Relaxed crystal structures

KCo3O6 (C2), relaxed in r2SCAN+U:
{"group": "C2", "cell": {"a": 4.871, "b": 8.405, "c": 6.538, "beta": 103.72}, "sites": [["K", "2a", 0, 0, 0], ["Co", "2b", 0, 0.1729, 0.5], ["Co", "2b", 0, 0.5057, 0.5], ["Co", "2b", 0, 0.8388, 0.5], ["O", "4c", 0.2121, 0.3393, 0.6512], ["O", "4c", 0.2156, 0.0077, 0.6498], ["O", "4c", 0.2163, 0.6704, 0.6506]]}

BiCoO3 (P4mm), relaxed in r2SCAN+U:
{"group": "P4mm", "cell": {"a": 3.723, "c": 4.76}, "sites": [["Bi", "1a", 0, 0, 0], ["Co", "1b", 0.5, 0.5, 0.5735], ["O", "1b", 0.5, 0.5, 0.2068], ["O", "2c", 0.5, 0, 0.7289]]}

CsKCo2O5 (R-3m), relaxed in r2SCAN+U:
{"group": "R-3m", "cell": {"a": 5.782, "c": 16.016}, "sites": [["Cs", "3a", 0, 0, 0], ["K", "3b", 0, 0, 0.5], ["Co", "6c", 0, 0, 0.2107], ["O", "6c", 0, 0, 0.3168], ["O", "9d", 0.5, 0, 0.5]]}

K2HgCoO4 (C2), relaxed in r2SCAN+U:
{"group": "I2", "cell": {"a": 5.954, "b": 7.195, "c": 6.246, "beta": 92.7}, "sites": [["Co", "2a", 0, 0, 0], ["K", "2a", 0, 0.4845, 0], ["K", "2b", 0, 0.1916, 0.5], ["Hg", "2b", 0.5, 0.1773, 0], ["O", "4c", 0.2047, 0.1561, 0.148], ["O", "4c", 0.1514, 0.8779, 0.811]]}

KNaCoO3 (I4mm), relaxed in r2SCAN+U:
{"group": "I4mm", "cell": {"a": 3.794, "c": 11.381}, "sites": [["Co", "2a", 0, 0, 0.051], ["O", "2a", 0, 0, 0.2059], ["Na", "2a", 0, 0, 0.4065], ["K", "2a", 0, 0, 0.6986], ["O", "4b", 0, 0.5, 0.0119]]}

CsCoO2 (C2/c), relaxed in r2SCAN+U:
{"group": "C2/c", "cell": {"a": 6.859, "b": 10.499, "c": 4.934, "beta": 113.32}, "sites": [["Cs", "4e", 0, 0.347, 0.25], ["Co", "4e", 0, 0.9738, 0.25], ["O", "8f", 0.1654, 0.0882, 0.1055]]}

CsGaO2 (Fmm2), relaxed in r2SCAN+U:
{"group": "Fmm2", "cell": {"a": 9.269, "b": 12.655, "c": 5.995}, "sites": [["Cs", "8c", 0, 0.1533, 0], ["Ga", "8d", 0.142, 0, 0.4922], ["O", "8c", 0, 0.1064, 0.5062], ["O", "8d", 0.2275, 0, 0.2174]]}

RbCoO2 (P4/nmm), relaxed in r2SCAN+U:
{"group": "P4/nmm", "origin": 2, "cell": {"a": 3.868, "c": 8.251}, "sites": [["Rb", "2c", 0.25, 0.25, 0.6569], ["Co", "2c", 0.25, 0.25, 0.0834], ["O", "2a", 0.75, 0.25, 0], ["O", "2c", 0.25, 0.25, 0.2935]]}

Cs2KCo2O5 (Cm), relaxed in r2SCAN+U:
{"group": "Cm", "cell": {"a": 9.885, "b": 5.722, "c": 8.217, "beta": 90.16}, "sites": [["Cs", "2a", 0, 0, 0], ["Cs", "2a", 0.3387, 0, 0.6665], ["K", "2a", 0.6648, 0, 0.3392], ["Co", "2a", 0.0027, 0, 0.4277], ["Co", "2a", 0.3333, 0, 0.2345], ["O", "2a", 0.0139, 0, 0.6393], ["O", "2a", 0.166, 0, 0.3279], ["O", "2a", 0.3663, 0, 0.0287], ["O", "4b", 0.417, 0.249, 0.3502]]}

Cs3Co2O5 (Cm), relaxed in r2SCAN+U:
{"group": "Cm", "cell": {"a": 10.113, "b": 5.86, "c": 8.144, "beta": 90.02}, "sites": [["Cs", "2a", 0, 0, 0], ["Cs", "2a", 0.3415, 0, 0.6677], ["Cs", "2a", 0.6683, 0, 0.2579], ["Co", "2a", 0.0043, 0, 0.4326], ["Co", "2a", 0.3345, 0, 0.2472], ["O", "2a", 0.007, 0, 0.646], ["O", "2a", 0.1701, 0, 0.3433], ["O", "2a", 0.3604, 0, 0.0372], ["O", "4b", 0.4229, 0.2519, 0.3503]]}

CsKCo2O4 (P4mm), relaxed in r2SCAN+U:
{"group": "P4mm", "cell": {"a": 3.823, "c": 8.973}, "sites": [["O", "2c", 0.5, 0, 0], ["Co", "1a", 0, 0, 0.0743], ["O", "1a", 0, 0, 0.2693], ["Cs", "1a", 0, 0, 0.6152], ["K", "1b", 0.5, 0.5, 0.2792], ["O", "1b", 0.5, 0.5, 0.7245], ["Co", "1b", 0.5, 0.5, 0.9164]]}

RbCoO2 (P21/c), relaxed in r2SCAN+U:
{"group": "P2_1/c", "cell": {"a": 6.548, "b": 7.964, "c": 5.995, "beta": 116.03}, "sites": [["Rb", "4e", 0.1647, 0.0724, 0.3311], ["Co", "4e", 0.391, 0.6467, 0.4425], ["O", "4e", 0.294, 0.7472, 0.145], ["O", "4e", 0.2986, 0.082, 0.886]]}

RbCoO2 (P41212), relaxed in r2SCAN+U:
{"group": "P4_12_12", "cell": {"a": 5.625, "c": 8.38}, "sites": [["Rb", "4a", 0.7356, 0.7356, 0], ["Co", "4a", 0.2745, 0.2745, 0], ["O", "8b", 0.2547, 0.0937, 0.177]]}
